Relaxed structures: GaAs/In0.25Al0.6875Ga0.0625As0.875P0.125 on GaAs(001)

Each layer is strained to the substrate's lattice, and an alloy is one quasirandom cell.

Bulk In0.25Al0.6875Ga0.0625As0.875P0.125, strained in its (001) plane (11 Al, 14 As, 1 Ga, 4 In and 2 P atoms), relaxed in r2SCAN+rVV10:
32
Lattice="7.9917 0 0 0 7.9917 0 0 0 11.6577" pbc="T T T"
Al 4.05 0.018 0.703
In 7.931 0.027 0.712
Al 4.038 3.974 0.696
Al 7.946 3.966 0.701
As 1.997 3.983 2.016
As 2.097 0.011 2.106
As 5.987 3.974 2.225
As 5.884 0.016 2.313
In 2.05 2.021 3.709
Al 5.938 2.005 3.719
In 2.011 5.97 3.671
Al 5.975 5.984 3.686
P 4.099 2.002 5.2
As 7.893 1.997 5.175
As 4.084 5.996 5.225
As 7.904 6.001 5.199
Al 4.039 3.943 6.544
Ga -0.001 0.02 6.619
Al 3.995 0.061 6.582
Al 7.95 3.985 6.587
P 2.009 0.1 7.919
As 2.017 3.893 7.898
As 5.98 0.007 8.045
As 5.972 3.992 8.026
Al 2.018 1.967 9.398
Al 5.982 2.01 9.447
In 2.029 6.02 9.4
Al 5.972 5.983 9.439
As 0.005 2.088 10.799
As 4.002 1.989 10.888
As 7.897 5.901 10.893
As 4.102 5.999 10.983

A superlattice of the two layers (16 Al, 45 As, 25 Ga, 7 In and 3 P atoms), relaxed in r2SCAN:
96
Lattice="7.9917 0 0 0 7.9917 0 0 0 34.4404" pbc="T T T"
Ga 4.034 0.04 0.711
Ga 7.965 7.99 0.738
Ga 4.034 3.953 0.753
Ga 7.965 3.995 0.75
As 2.009 0.005 2.103
As 2.003 3.989 2.121
As 5.992 0.006 2.174
As 5.999 3.988 2.192
Ga 1.997 1.994 3.54
Ga 2.008 5.996 3.526
Ga 5.999 1.993 3.587
Ga 5.989 5.996 3.572
As 0.013 1.995 4.972
As 3.987 1.996 4.969
As 0.013 5.996 4.953
As 3.987 5.995 4.968
Ga 3.991 -0.001 6.378
Ga 0.006 4 6.372
Ga 3.991 3.996 6.378
Ga 0.006 7.987 6.372
As 1.996 3.997 7.789
As 5.997 3.997 7.783
As 1.995 7.99 7.785
As 5.998 7.991 7.779
Ga 1.994 1.995 9.192
Ga 5.998 1.995 9.193
Ga 1.995 5.997 9.194
Ga 5.997 5.997 9.195
As 0.004 1.995 10.611
As 3.992 1.989 10.596
As 0.004 5.997 10.611
As 3.992 6.004 10.596
Ga 0.007 0.001 12.03
Ga 3.989 0 12.023
Ga 0.006 3.996 12.019
Ga 3.988 3.997 11.984
As 5.991 0.001 13.424
As 2.018 3.997 13.423
As 5.973 3.998 13.386
As 2.001 0.001 13.461
Ga 5.974 2.016 14.805
Ga 5.98 5.979 14.809
Ga 2.02 2.016 14.861
Ga 2.015 5.978 14.863
As 7.964 2.098 16.196
As 7.966 5.9 16.212
As 4.028 2.003 16.287
As 4.026 5.992 16.283
In 7.934 0.012 17.715
Al 4.041 4 17.71
Al 7.938 3.99 17.717
Al 4.041 7.99 17.698
As 1.996 3.987 19.018
As 2.099 0.011 19.107
As 5.984 3.997 19.234
As 5.879 0.001 19.302
In 2.048 2.023 20.703
Al 5.933 2.004 20.697
In 2.01 5.971 20.67
Al 5.972 5.991 20.696
P 4.101 2.002 22.186
As 7.886 1.999 22.156
As 4.08 5.997 22.223
As 7.904 6.003 22.195
Al 4.037 3.941 23.531
Ga 7.989 0.025 23.601
Al 3.993 0.064 23.567
Al 7.946 3.983 23.571
P 2.006 0.101 24.896
As 2.013 3.892 24.878
As 5.979 0.007 25.022
As 5.97 3.99 25.007
Al 2.015 1.965 26.37
Al 5.981 2.007 26.419
In 2.027 6.021 26.378
Al 5.973 5.984 26.412
As 0.003 2.082 27.765
As 4.001 1.983 27.851
As 7.894 5.905 27.866
As 4.104 6.001 27.951
Al 4.051 0.02 29.328
In 7.924 0.031 29.346
Al 4.034 3.969 29.306
Al 7.945 3.961 29.313
As 1.997 3.975 30.621
As 2.099 0.011 30.726
As 5.983 3.96 30.823
As 5.876 0.024 30.947
In 2.059 2.024 32.322
Al 5.934 2.022 32.35
In 2.014 5.96 32.273
Al 5.973 5.962 32.272
P 4.092 2.02 33.827
As 7.905 2.003 33.784
As 4.094 5.968 33.81
As 7.894 5.986 33.772
